Relaxed point defects in Sc6TeO12 (R-3)

Each is one defect in a periodic cell, named by the atoms that it adds and removes. Nearby atoms may have rearranged, and its site needn't be the most stable one. Unless it was free, the lattice is the bulk crystal's, which may come from another functional.

One O vacancy (O71Sc36Te6, charge +2), loosely relaxed in r2SCAN:
113
Lattice="0 -10.6845 -2.9118 -9.2531 -5.3423 2.9118 -9.2531 0 -8.7354" pbc="T T T"
O -10.827 -10.423 -10.566
O -12.138 -8.34 -9.614
O -12.79 -11.819 -9.278
O -8.561 -7.246 -9.204
Sc -14.78 -11.389 -8.98
Sc -10.628 -6.906 -8.984
Sc -10.069 -3.273 -8.95
Te -13.868 -8.033 -8.71
Te -9.254 -0.009 -8.732
Sc -11.532 -10.475 -8.582
Sc -7.57 -8.975 -8.612
O -10.409 -12.222 -8.221
O -16.663 -10.949 -8.159
O -7.358 -10.936 -8.227
O -11.986 -2.863 -8.179
O -17.465 -14.809 -7.685
O -13.314 -9.545 -7.669
O -15.482 -7.79 -7.708
O -6.134 -7.7 -7.703
O -12.859 -6.734 -7.706
O -8.702 -1.568 -7.746
O -12.245 -13.612 -6.889
O -14.498 -11.9 -6.905
O -10.231 -6.703 -6.892
O -9.858 -3.876 -6.872
O -14.905 -14.635 -6.78
O -7.643 -5.637 -6.837
O -8.176 -9.088 -6.578
O -10.994 -10.283 -6.536
O -8.495 -12.439 -6.402
O -13.139 -4.419 -6.361
O -6.556 -2.516 -6.395
O -17.383 -9.193 -6.349
Sc -10.559 -12.337 -6.069
Sc -7.124 -10.975 -6.086
Sc -15.223 -4.415 -6.058
Sc -5.93 -4.424 -6.057
Sc -11.726 -2.989 -6.068
Sc -16.368 -11.023 -6.038
Te -13.802 -13.324 -5.841
Sc -9.999 -8.584 -5.808
Te -9.258 -5.373 -5.842
Sc -3.791 -9.978 -5.591
Sc -13 -9.95 -5.592
Sc -16.031 -7.787 -5.605
Sc -6.775 -7.725 -5.62
Sc -12.597 -6.285 -5.579
Sc -8.445 -2.039 -5.612
O -14.992 -9.619 -5.292
O -5.786 -9.556 -5.314
O -14.671 -6.287 -5.275
O -5.378 -6.289 -5.29
O -11.954 -8.19 -5.225
O -12.754 -12.011 -4.899
O -13.217 -14.783 -4.767
O -8.703 -6.907 -4.811
O -10.87 -5.138 -4.836
O -8.268 -4.112 -4.798
O -10.28 -11.881 -3.952
O -7.682 -10.875 -3.978
O -5.246 -1.175 -3.962
O -5.641 -3.95 -3.944
O -9.814 -9.107 -3.842
O -13.1 -9.749 -3.45
O -6.548 -7.812 -3.482
O -3.493 -6.448 -3.452
O -3.854 -9.734 -3.446
O -12.755 -6.444 -3.435
Sc -5.959 -9.733 -3.151
Sc -14.727 -6.102 -3.156
Sc -10.079 -13.996 -3.145
Sc -11.75 -8.258 -3.079
Sc -2.476 -8.259 -3.139
Sc -5.465 -6.028 -3.148
Te -9.24 -10.681 -2.886
Te -4.655 -2.665 -2.907
Sc -6.782 -13.113 -2.692
Sc -12.536 -11.613 -2.684
Sc -3.335 -11.633 -2.72
Sc -8.424 -7.367 -2.657
Sc -11.389 -5.032 -2.676
Sc -2.182 -4.987 -2.708
Sc -7.952 -3.634 -2.688
O -5.42 -11.621 -2.383
O -7.353 -5.565 -2.363
O -10.044 -3.531 -2.369
O -11.956 -13.533 -2.346
O -10.382 -6.855 -2.347
O -1.148 -6.827 -2.349
O -8.675 -12.227 -1.912
O -10.844 -10.425 -1.867
O -8.193 -9.455 -1.851
O -4.06 -4.161 -1.865
O -6.268 -2.421 -1.898
O -3.66 -1.373 -1.892
O -9.822 -14.472 -0.965
O -5.579 -9.304 -1.034
O -12.276 -8.264 -0.989
O -5.173 -6.544 -1.04
O -1.073 -1.218 -1.018
O -6.571 -13.182 -0.552
O -8.137 -3.822 -0.554
O -8.477 -7.117 -0.539
O -11.145 -5.106 -0.534
O -1.917 -5.083 -0.546
Sc -10.566 -7.034 -0.222
Sc -7.11 -5.644 -0.241
Sc -8.476 -12.744 0.218
Sc -3.824 -4.648 0.234
Sc -7.955 -8.99 0.255
O -10.028 -8.9 0.577
O -5.775 -4.241 0.551
O -7.667 -5.601 1.879

One Sc vacancy (O72Sc35Te6, charge -3), loosely relaxed in r2SCAN:
113
Lattice="0 -10.6845 -2.9118 -9.2531 -5.3423 2.9118 -9.2531 0 -8.7354" pbc="T T T"
O -10.859 -10.475 -10.665
O -12.747 -11.828 -9.288
O -8.494 -7.075 -9.263
Sc -14.698 -11.351 -8.962
Sc -10.074 -3.361 -8.969
Sc -10.569 -7.107 -8.86
Sc -11.402 -10.393 -8.443
O -10.026 -8.996 -8.431
Sc -8.036 -8.975 -8.443
O -10.348 -12.245 -8.212
O -16.594 -10.904 -8.174
O -7.344 -10.899 -8.237
O -11.955 -2.873 -8.191
O -17.446 -14.764 -7.753
O -6.251 -7.715 -7.752
O -13.347 -9.517 -7.727
O -15.504 -7.772 -7.724
O -12.898 -6.733 -7.741
O -8.61 -1.495 -7.729
O -14.831 -14.632 -6.87
O -14.466 -11.867 -6.885
O -10.382 -6.406 -6.87
O -7.658 -5.59 -6.861
O -12.255 -13.605 -6.81
O -9.786 -3.748 -6.836
O -11.347 -10.647 -6.454
O -8.447 -12.437 -6.384
O -17.369 -9.154 -6.368
O -8.076 -9.145 -6.42
O -13.095 -4.409 -6.385
O -6.491 -2.478 -6.381
Sc -10.536 -12.371 -6.077
Sc -7.156 -10.877 -6.089
Sc -15.189 -4.402 -6.055
Sc -5.932 -4.414 -6.056
Sc -16.328 -11.009 -6.038
Sc -11.705 -2.952 -6.037
Te -13.881 -13.343 -5.814
Te -9.256 -5.321 -5.826
Sc -12.994 -9.964 -5.593
Sc -3.8 -10.004 -5.578
Sc -15.991 -7.764 -5.588
Sc -6.89 -7.745 -5.624
Sc -12.447 -6.313 -5.648
Sc -8.404 -2.016 -5.613
O -15.01 -9.59 -5.263
O -5.751 -9.556 -5.258
O -14.654 -6.265 -5.304
O -5.425 -6.288 -5.272
O -12.13 -8.206 -5.247
O -13.309 -14.849 -4.762
O -10.836 -5.009 -4.775
O -8.211 -4.043 -4.81
O -12.928 -12.097 -4.734
O -8.595 -6.724 -4.739
O -10.257 -11.921 -3.948
O -7.654 -10.939 -3.929
O -5.628 -3.955 -3.935
O -5.227 -1.167 -3.942
O -9.801 -9.085 -3.719
O -6.574 -7.837 -3.456
O -12.737 -6.387 -3.482
O -13.09 -9.767 -3.399
O -3.858 -9.768 -3.447
O -3.531 -6.494 -3.425
Sc -11.723 -8.241 -3.248
Sc -5.511 -6.054 -3.165
Sc -14.703 -6 -3.174
Sc -10.078 -13.998 -3.139
Sc -5.969 -9.75 -3.147
Sc -2.47 -8.306 -3.117
Te -9.253 -10.682 -2.876
Te -4.619 -2.672 -2.923
Sc -6.775 -13.084 -2.683
Sc -12.587 -11.637 -2.66
Sc -3.303 -11.635 -2.671
Sc -8.497 -7.421 -2.726
Sc -2.147 -5.103 -2.661
Sc -11.417 -5.007 -2.683
Sc -7.925 -3.621 -2.692
O -5.393 -11.617 -2.37
O -10.407 -6.815 -2.365
O -7.37 -5.552 -2.367
O -11.971 -13.559 -2.344
O -1.126 -6.916 -2.342
O -10.005 -3.575 -2.342
O -8.655 -12.233 -1.888
O -3.999 -4.16 -1.881
O -6.206 -2.477 -1.865
O -3.609 -1.398 -1.887
O -10.843 -10.577 -1.804
O -8.169 -9.494 -1.818
O -12.274 -8.232 -1.056
O -5.26 -6.518 -1.054
O -0.97 -1.293 -1.054
O -9.851 -14.524 -1.037
O -5.639 -9.29 -1.045
O -3.051 -8.243 -1.038
O -6.518 -13.149 -0.555
O -8.493 -7.118 -0.573
O -1.899 -5.136 -0.557
O -11.155 -5.117 -0.528
O -8.123 -3.801 -0.544
Sc -10.582 -7.059 -0.25
Sc -7.117 -5.634 -0.257
Te -4.646 -8.012 -0.02
Sc -7.94 -8.974 0.24
Sc -3.777 -4.658 0.232
Sc -8.418 -12.695 0.255
O -10.031 -8.946 0.533
O -5.75 -4.229 0.534
O -7.653 -5.569 1.838
Te -9.238 -5.346 2.894

One Sc vacancy (O72Sc35Te6, charge -2, atomic moments summing to 0.8 μB), loosely relaxed in r2SCAN:
113
Lattice="0 -10.6845 -2.9118 -9.2531 -5.3423 2.9118 -9.2531 0 -8.7354" pbc="T T T"
O -10.854 -10.445 -10.635
O -12.755 -11.83 -9.29
O -8.492 -7.088 -9.268
Sc -14.709 -11.351 -8.965
Sc -10.074 -3.345 -8.965
Sc -10.557 -7.064 -8.853
Sc -7.88 -8.973 -8.524
Sc -11.44 -10.425 -8.442
O -9.931 -9.047 -8.318
O -10.359 -12.251 -8.212
O -16.603 -10.901 -8.18
O -7.333 -10.917 -8.229
O -11.96 -2.871 -8.192
O -17.478 -14.754 -7.738
O -13.358 -9.531 -7.716
O -15.502 -7.763 -7.729
O -6.236 -7.72 -7.727
O -12.886 -6.736 -7.736
O -8.624 -1.496 -7.73
O -14.481 -11.87 -6.88
O -10.372 -6.421 -6.872
O -7.656 -5.608 -6.855
O -14.885 -14.62 -6.844
O -12.269 -13.607 -6.829
O -9.785 -3.759 -6.841
O -11.331 -10.625 -6.464
O -8.091 -9.135 -6.478
O -8.466 -12.442 -6.387
O -17.37 -9.149 -6.369
O -13.099 -4.414 -6.383
O -6.499 -2.478 -6.386
Sc -10.55 -12.38 -6.073
Sc -7.141 -10.947 -6.089
Sc -15.179 -4.403 -6.062
Sc -5.932 -4.406 -6.052
Sc -16.336 -10.989 -6.045
Sc -11.706 -2.962 -6.043
Te -13.874 -13.338 -5.815
Te -9.257 -5.322 -5.821
Sc -13 -9.96 -5.587
Sc -3.812 -9.995 -5.589
Sc -15.99 -7.758 -5.593
Sc -6.885 -7.688 -5.614
Sc -12.448 -6.323 -5.641
Sc -8.413 -2.024 -5.62
O -15.015 -9.588 -5.263
O -5.796 -9.543 -5.295
O -14.652 -6.26 -5.3
O -5.422 -6.285 -5.27
O -12.126 -8.213 -5.249
O -13.305 -14.849 -4.774
O -12.908 -12.092 -4.75
O -10.838 -5.013 -4.78
O -8.207 -4.047 -4.814
O -8.599 -6.732 -4.74
O -10.268 -11.917 -3.949
O -7.661 -10.933 -3.949
O -5.629 -3.957 -3.929
O -5.232 -1.169 -3.944
O -9.796 -9.081 -3.735
O -3.875 -9.759 -3.457
O -6.572 -7.828 -3.464
O -12.733 -6.395 -3.48
O -13.096 -9.768 -3.398
O -3.524 -6.494 -3.423
Sc -11.719 -8.25 -3.244
Sc -5.501 -6.051 -3.155
Sc -14.694 -6.017 -3.177
Sc -10.081 -13.996 -3.138
Sc -5.988 -9.745 -3.149
Sc -2.475 -8.305 -3.116
Te -9.255 -10.674 -2.889
Te -4.616 -2.673 -2.924
Sc -6.778 -13.09 -2.686
Sc -12.575 -11.633 -2.662
Sc -3.312 -11.629 -2.677
Sc -8.495 -7.419 -2.719
Sc -2.147 -5.094 -2.664
Sc -11.414 -5.019 -2.681
Sc -7.931 -3.635 -2.69
O -5.402 -11.615 -2.373
O -10.406 -6.821 -2.358
O -7.363 -5.557 -2.36
O -11.975 -13.559 -2.344
O -1.132 -6.914 -2.33
O -10.013 -3.575 -2.345
O -8.662 -12.229 -1.901
O -4 -4.158 -1.874
O -6.218 -2.458 -1.88
O -3.62 -1.39 -1.888
O -10.84 -10.559 -1.809
O -8.157 -9.493 -1.829
O -5.619 -9.287 -1.054
O -12.275 -8.234 -1.054
O -5.23 -6.525 -1.054
O -9.853 -14.514 -1.031
O -2.995 -8.278 -0.985
O -0.997 -1.275 -1.041
O -6.527 -13.155 -0.557
O -8.497 -7.115 -0.567
O -11.167 -5.114 -0.526
O -1.891 -5.139 -0.548
O -8.125 -3.807 -0.544
Sc -7.112 -5.642 -0.252
Sc -10.59 -7.055 -0.247
Te -4.635 -8.019 -0.009
Sc -8.427 -12.687 0.234
Sc -7.944 -8.968 0.236
Sc -3.781 -4.661 0.232
O -10.034 -8.938 0.543
O -5.75 -4.231 0.532
O -7.656 -5.563 1.85
Te -9.246 -5.342 2.896

One Te vacancy (O72Sc36Te5, charge -6), loosely relaxed in r2SCAN:
113
Lattice="0 -10.6845 -2.9118 -9.2531 -5.3423 2.9118 -9.2531 0 -8.7354" pbc="T T T"
O -12.772 -11.868 -9.235
O -8.512 -7.034 -9.237
Sc -14.718 -11.402 -9.049
Sc -10.549 -6.995 -8.955
Sc -10.03 -3.131 -8.872
Sc -7.967 -8.952 -8.666
Te -13.882 -8.013 -8.733
Sc -11.384 -10.436 -8.644
O -10.376 -12.238 -8.198
O -16.567 -10.919 -8.231
O -7.38 -10.885 -8.229
O -10.043 -8.93 -8.216
O -12.018 -2.882 -8.102
O -17.142 -14.584 -7.7
O -13.171 -9.497 -7.739
O -15.466 -8.043 -7.715
O -6.226 -7.804 -7.739
O -8.703 -1.903 -7.694
O -13.004 -6.71 -7.624
O -14.46 -11.877 -6.878
O -14.708 -14.696 -6.828
O -12.225 -13.564 -6.815
O -10.275 -6.662 -6.817
O -7.679 -5.595 -6.849
O -10.004 -3.957 -6.809
O -17.393 -9.203 -6.428
O -8.153 -9.128 -6.37
O -8.487 -12.421 -6.349
O -11.136 -10.495 -6.322
O -13.128 -4.436 -6.307
O -6.479 -2.481 -6.323
Sc -10.531 -12.406 -6.065
Sc -16.365 -10.943 -6.125
Sc -7.142 -10.936 -6.116
Sc -10.113 -8.721 -6.097
Sc -5.949 -4.395 -6.105
Sc -15.427 -4.445 -5.969
Sc -11.786 -2.957 -6.026
Te -13.85 -13.357 -5.82
Te -9.281 -5.372 -5.8
Sc -16.202 -7.569 -5.693
Sc -8.426 -2.009 -5.748
Sc -13.049 -10.002 -5.604
Sc -3.79 -9.986 -5.606
Sc -6.797 -7.735 -5.623
Sc -12.632 -6.285 -5.547
O -5.765 -9.535 -5.352
O -15.001 -9.611 -5.27
O -11.991 -8.217 -5.259
O -5.415 -6.271 -5.293
O -14.636 -6.304 -5.186
O -13.217 -14.828 -4.754
O -12.902 -12.056 -4.778
O -8.631 -6.852 -4.774
O -8.276 -4.067 -4.815
O -10.854 -5.201 -4.714
O -7.653 -10.825 -4.022
O -9.877 -9.173 -3.962
O -5.605 -3.971 -3.958
O -5.29 -1.196 -3.982
O -10.231 -11.96 -3.919
O -3.872 -9.722 -3.549
O -6.516 -7.808 -3.477
O -3.506 -6.416 -3.465
O -13.092 -9.756 -3.442
O -12.742 -6.49 -3.384
Sc -5.877 -9.741 -3.19
Sc -11.711 -8.29 -3.113
Sc -14.718 -6.041 -3.131
Sc -5.459 -6.024 -3.133
Sc -10.081 -14.019 -2.989
Sc -2.306 -8.455 -3.043
Te -9.226 -10.653 -2.938
Te -4.658 -2.668 -2.919
Sc -3.081 -11.581 -2.766
Sc -6.722 -13.067 -2.71
Sc -7.975 -3.619 -2.67
Sc -12.558 -11.631 -2.631
Sc -8.395 -7.305 -2.638
Sc -11.366 -5.09 -2.62
Sc -2.143 -5.082 -2.611
O -12.028 -13.546 -2.413
O -5.379 -11.589 -2.429
O -10.355 -6.897 -2.366
O -7.37 -5.531 -2.412
O -10.02 -3.605 -2.388
O -1.115 -6.823 -2.307
O -8.503 -12.068 -1.926
O -10.828 -10.432 -1.886
O -1.942 -10.199 -1.862
O -8.233 -9.364 -1.918
O -4.048 -4.148 -1.858
O -6.281 -2.461 -1.921
O -3.799 -1.331 -1.908
O -5.503 -9.315 -1.113
O -9.806 -14.121 -1.042
O -12.281 -8.222 -0.997
O -3.044 -7.983 -1.019
O -5.335 -6.53 -0.997
O -1.367 -1.441 -1.037
O -6.49 -13.143 -0.634
O -8.464 -7.095 -0.521
O -11.128 -5.141 -0.507
O -1.941 -5.106 -0.505
O -8.13 -3.787 -0.538
Sc -10.54 -7.074 -0.071
Sc -7.123 -5.59 -0.091
Sc -8.478 -12.895 0.136
Sc -7.958 -9.031 0.22
Sc -3.79 -4.622 0.315
O -9.995 -8.993 0.501
O -5.736 -4.156 0.499
O -7.314 -5.826 1.861

One Te vacancy (O72Sc36Te5, charge -5, atomic moments summing to 0.9 μB), loosely relaxed in r2SCAN:
113
Lattice="0 -10.6845 -2.9118 -9.2531 -5.3423 2.9118 -9.2531 0 -8.7354" pbc="T T T"
O -11.166 -10.189 -10.607
O -8.491 -7.074 -9.275
O -12.767 -11.851 -9.249
Sc -14.723 -11.398 -9.042
Sc -10.539 -7.006 -8.968
Sc -10.018 -3.142 -8.852
Sc -11.386 -10.433 -8.615
Sc -7.957 -8.97 -8.637
O -10.382 -12.235 -8.197
O -16.575 -10.911 -8.234
O -7.379 -10.897 -8.228
O -10.032 -8.937 -8.218
O -12.014 -2.881 -8.114
O -17.148 -14.636 -7.736
O -13.188 -9.497 -7.731
O -15.475 -7.996 -7.716
O -6.229 -7.794 -7.733
O -8.704 -1.904 -7.698
O -12.992 -6.714 -7.635
O -14.458 -11.875 -6.882
O -7.682 -5.601 -6.854
O -14.757 -14.68 -6.822
O -12.237 -13.575 -6.819
O -10.271 -6.661 -6.829
O -9.999 -3.952 -6.8
O -8.488 -12.425 -6.353
O -17.391 -9.214 -6.419
O -8.146 -9.133 -6.384
O -11.139 -10.49 -6.336
O -13.125 -4.433 -6.31
O -6.484 -2.484 -6.331
Sc -10.536 -12.407 -6.061
Sc -16.361 -10.959 -6.124
Sc -7.135 -10.946 -6.109
Sc -10.108 -8.715 -6.094
Sc -5.95 -4.401 -6.101
Sc -15.395 -4.451 -5.992
Sc -11.786 -2.952 -6.029
Te -13.857 -13.353 -5.818
Te -9.281 -5.379 -5.799
Sc -16.193 -7.602 -5.662
Sc -8.433 -2.017 -5.742
Sc -13.05 -9.999 -5.601
Sc -3.788 -9.982 -5.602
Sc -6.795 -7.738 -5.619
Sc -12.622 -6.287 -5.553
O -15.006 -9.611 -5.273
O -5.763 -9.54 -5.344
O -11.988 -8.217 -5.261
O -5.413 -6.272 -5.292
O -14.636 -6.302 -5.2
O -13.23 -14.832 -4.76
O -12.896 -12.057 -4.782
O -8.637 -6.862 -4.776
O -8.27 -4.076 -4.816
O -10.854 -5.203 -4.717
O -7.653 -10.823 -4.019
O -9.871 -9.163 -3.959
O -5.611 -3.968 -3.953
O -5.278 -1.194 -3.976
O -10.238 -11.95 -3.92
O -3.872 -9.724 -3.536
O -6.52 -7.809 -3.475
O -3.501 -6.415 -3.463
O -13.095 -9.754 -3.444
O -12.745 -6.486 -3.392
Sc -5.886 -9.739 -3.183
Sc -2.315 -8.424 -3.074
Sc -11.713 -8.288 -3.117
Sc -14.719 -6.045 -3.134
Sc -5.458 -6.026 -3.135
Sc -10.075 -14.009 -2.994
Te -9.227 -10.647 -2.938
Te -4.65 -2.672 -2.918
Sc -6.722 -13.073 -2.707
Sc -3.112 -11.575 -2.743
Sc -7.971 -3.619 -2.675
Sc -12.557 -11.624 -2.635
Sc -8.4 -7.311 -2.641
Sc -11.372 -5.08 -2.626
Sc -2.147 -5.067 -2.612
O -12.024 -13.543 -2.405
O -5.382 -11.593 -2.426
O -10.362 -6.893 -2.352
O -7.369 -5.536 -2.399
O -10.019 -3.601 -2.383
O -1.117 -6.811 -2.316
O -8.509 -12.074 -1.936
O -10.825 -10.425 -1.882
O -8.237 -9.365 -1.907
O -4.049 -4.15 -1.853
O -6.27 -2.451 -1.916
O -3.749 -1.347 -1.912
O -5.515 -9.312 -1.101
O -9.804 -14.121 -1.039
O -12.277 -8.232 -1.002
O -3.033 -8.03 -1.02
O -5.319 -6.529 -1.005
O -1.357 -1.386 -0.998
O -6.494 -13.144 -0.622
O -8.476 -7.089 -0.517
O -11.129 -5.129 -0.508
O -1.933 -5.115 -0.502
O -8.126 -3.79 -0.539
Sc -10.55 -7.056 -0.098
Sc -7.122 -5.593 -0.122
Te -4.628 -8.013 0
Sc -8.49 -12.882 0.116
Sc -7.969 -9.02 0.232
Sc -3.784 -4.628 0.306
O -10.017 -8.951 0.54
O -5.74 -4.174 0.513
O -7.341 -5.836 1.871

One interstitial O atom (O73Sc36Te6, charge -2), loosely relaxed in r2SCAN:
115
Lattice="0 -10.6845 -2.9118 -9.2531 -5.3423 2.9118 -9.2531 0 -8.7354" pbc="T T T"
O -10.86 -10.385 -10.647
O -12.722 -11.801 -9.315
O -8.425 -7.088 -9.275
Sc -14.678 -11.356 -8.979
Sc -10.523 -7.058 -8.982
Sc -10.069 -3.343 -8.961
Sc -11.379 -10.38 -8.521
Sc -7.868 -8.97 -8.51
O -10.405 -12.21 -8.19
O -16.55 -10.89 -8.171
O -7.313 -10.913 -8.185
O -9.989 -8.926 -8.202
O -11.976 -2.885 -8.209
O -17.467 -14.757 -7.721
O -13.254 -9.52 -7.729
O -15.476 -7.8 -7.722
O -6.186 -7.718 -7.713
O -12.883 -6.726 -7.727
O -8.726 -1.496 -7.723
O -12.253 -13.617 -6.888
O -14.41 -11.828 -6.852
O -10.249 -6.591 -6.866
O -9.828 -3.816 -6.886
O -14.895 -14.612 -6.82
O -7.614 -5.591 -6.807
O -6.748 -2.529 -6.486
O -8.471 -12.394 -6.357
O -11.094 -10.446 -6.379
O -8.099 -9.087 -6.384
O -13.127 -4.395 -6.39
O -17.354 -9.177 -6.341
Sc -11.714 -2.961 -6.068
Sc -10.563 -12.395 -6.04
Sc -16.286 -10.969 -6
Sc -7.091 -10.912 -6.022
Sc -10.067 -8.643 -6.015
Sc -15.194 -4.412 -6.019
Sc -5.702 -4.249 -6.008
Te -13.84 -13.368 -5.834
Te -9.231 -5.312 -5.834
Sc -3.814 -10.062 -5.617
Sc -12.991 -10.048 -5.616
Sc -16.056 -7.735 -5.611
Sc -6.765 -7.641 -5.6
Sc -12.533 -6.246 -5.632
Sc -8.462 -1.992 -5.58
O -14.933 -9.536 -5.267
O -5.745 -9.443 -5.259
O -11.986 -8.178 -5.283
O -14.656 -6.297 -5.277
O -5.35 -6.2 -5.263
O -10.846 -5.038 -4.86
O -13.198 -14.796 -4.759
O -12.772 -12.124 -4.847
O -8.691 -6.841 -4.793
O -8.338 -4.029 -4.753
O -10.218 -11.958 -3.935
O -7.626 -10.873 -3.937
O -9.836 -9.165 -3.891
O -5.87 -4.014 -3.768
O -5.176 -0.909 -3.754
O -12.893 -9.924 -3.571
O -12.693 -6.219 -3.59
O -3.838 -9.776 -3.476
O -6.557 -7.78 -3.451
O -3.497 -6.497 -3.429
Sc -10.068 -14.039 -3.159
Sc -5.926 -9.698 -3.157
Sc -2.45 -8.299 -3.141
Sc -11.938 -8.161 -3.109
Sc -14.689 -6.245 -3.095
Sc -5.473 -6.007 -3.109
Te -4.616 -2.671 -3.062
Te -9.235 -10.681 -2.894
Sc -6.729 -13.078 -2.709
Sc -12.501 -11.687 -2.673
Sc -3.294 -11.641 -2.729
Sc -8.479 -7.364 -2.679
Sc -11.365 -4.995 -2.7
Sc -2.169 -5.02 -2.688
Sc -7.857 -3.606 -2.697
O -5.376 -11.593 -2.382
O -10.441 -6.882 -2.36
O -1.089 -6.911 -2.353
O -9.995 -3.556 -2.361
O -11.935 -13.59 -2.349
O -13.865 -7.997 -2.349
O -7.421 -5.584 -2.336
O -8.565 -12.182 -1.889
O -8.234 -9.411 -1.855
O -4.096 -4.203 -1.919
O -6.192 -2.369 -1.909
O -3.545 -1.452 -1.94
O -10.791 -10.593 -1.811
O -9.803 -14.507 -1.047
O -5.601 -9.281 -1.048
O -3.005 -8.24 -1.026
O -5.236 -6.51 -1.026
O -1.032 -1.25 -1.025
O -12.076 -8.447 -0.857
O -1.913 -5.14 -0.554
O -8.094 -3.783 -0.554
O -6.48 -13.153 -0.541
O -8.497 -7.107 -0.526
O -11.124 -5.137 -0.547
Sc -10.58 -7.08 -0.199
Sc -7.125 -5.628 -0.241
Te -9.252 -16.013 -0.008
Te -4.614 -8.012 -0.006
Sc -8.379 -12.666 0.23
Sc -7.923 -8.979 0.243
Sc -3.812 -4.66 0.187
O -9.96 -8.962 0.596
O -5.767 -4.235 0.552
O -7.648 -5.61 1.885

One interstitial O atom (O73Sc36Te6, charge -1, atomic moments summing to 0.9 μB), loosely relaxed in r2SCAN:
115
Lattice="0 -10.6845 -2.9118 -9.2531 -5.3423 2.9118 -9.2531 0 -8.7354" pbc="T T T"
O -10.852 -10.404 -10.631
O -12.722 -11.809 -9.28
O -8.439 -7.082 -9.269
Sc -14.677 -11.345 -8.96
Sc -10.533 -7.062 -8.955
Sc -10.072 -3.33 -8.967
Sc -11.383 -10.383 -8.507
Sc -7.89 -8.959 -8.503
O -10.388 -12.213 -8.17
O -16.566 -10.882 -8.178
O -7.3 -10.89 -8.17
O -9.994 -8.926 -8.183
O -11.957 -2.877 -8.185
O -17.474 -14.756 -7.708
O -13.272 -9.524 -7.728
O -15.479 -7.772 -7.741
O -6.192 -7.741 -7.708
O -12.866 -6.73 -7.732
O -8.69 -1.494 -7.701
O -12.243 -13.627 -6.859
O -9.799 -3.808 -6.886
O -14.89 -14.592 -6.85
O -14.409 -11.822 -6.832
O -10.249 -6.586 -6.845
O -7.606 -5.585 -6.825
O -6.731 -2.51 -6.492
O -11.109 -10.455 -6.37
O -17.361 -9.144 -6.376
O -8.106 -9.1 -6.37
O -13.107 -4.391 -6.385
O -8.46 -12.397 -6.345
Sc -5.766 -4.365 -6.064
Sc -10.569 -12.396 -6.02
Sc -16.31 -10.952 -6.034
Sc -7.09 -10.916 -6.03
Sc -10.072 -8.654 -6.014
Sc -15.183 -4.403 -6.034
Sc -11.688 -2.969 -6.046
Te -13.844 -13.371 -5.826
Te -18.494 -5.339 -5.823
Te -9.213 -5.303 -5.83
Sc -13.007 -10.067 -5.619
Sc -3.797 -10.059 -5.599
Sc -16.033 -7.708 -5.647
Sc -6.763 -7.681 -5.596
Sc -12.514 -6.236 -5.641
Sc -8.449 -1.973 -5.547
O -14.952 -9.542 -5.288
O -5.738 -9.495 -5.265
O -12.005 -8.184 -5.304
O -14.638 -6.27 -5.281
O -5.348 -6.243 -5.258
O -10.819 -5 -4.857
O -13.269 -14.864 -4.779
O -12.771 -12.156 -4.825
O -8.669 -6.831 -4.793
O -8.274 -4.033 -4.759
O -10.243 -11.958 -3.911
O -7.643 -10.874 -3.935
O -9.863 -9.165 -3.899
O -5.738 -3.956 -3.8
O -5.168 -1.046 -3.791
O -12.89 -9.96 -3.564
O -12.645 -6.186 -3.597
O -3.844 -9.779 -3.457
O -6.551 -7.796 -3.457
O -3.492 -6.508 -3.419
Sc -11.943 -8.165 -3.195
Sc -10.055 -14.036 -3.135
Sc -5.932 -9.717 -3.145
Sc -2.447 -8.324 -3.124
Sc -14.642 -6.054 -3.12
Sc -5.467 -6.027 -3.127
Te -9.248 -10.672 -2.891
O -14.076 -7.967 -2.859
Te -4.627 -2.665 -2.882
Sc -6.753 -13.083 -2.654
Sc -12.485 -11.696 -2.656
Sc -3.294 -11.634 -2.671
Sc -8.472 -7.355 -2.687
Sc -2.141 -5.087 -2.668
Sc -11.344 -4.992 -2.688
Sc -7.869 -3.609 -2.682
O -5.383 -11.601 -2.356
O -10.438 -6.899 -2.374
O -7.384 -5.569 -2.35
O -11.939 -13.613 -2.338
O -1.099 -6.911 -2.34
O -9.971 -3.552 -2.346
O -8.595 -12.18 -1.878
O -8.241 -9.403 -1.863
O -4.016 -4.181 -1.863
O -3.543 -1.439 -1.864
O -10.801 -10.559 -1.795
O -6.207 -2.401 -1.824
O -9.8 -14.512 -1.03
O -5.606 -9.281 -1.047
O -12.292 -8.296 -1.015
O -2.997 -8.258 -1.017
O -5.219 -6.51 -1.041
O -1 -1.257 -1.031
O -6.492 -13.148 -0.525
O -8.504 -7.094 -0.541
O -11.128 -5.135 -0.55
O -1.884 -5.139 -0.537
O -8.094 -3.803 -0.533
Sc -10.597 -7.076 -0.236
Sc -7.106 -5.637 -0.232
Te -4.611 -8.011 -0.013
Sc -8.386 -12.674 0.239
Sc -7.945 -8.964 0.227
Sc -3.786 -4.659 0.222
O -10.025 -8.941 0.553
O -5.751 -4.236 0.558
O -7.63 -5.614 1.899
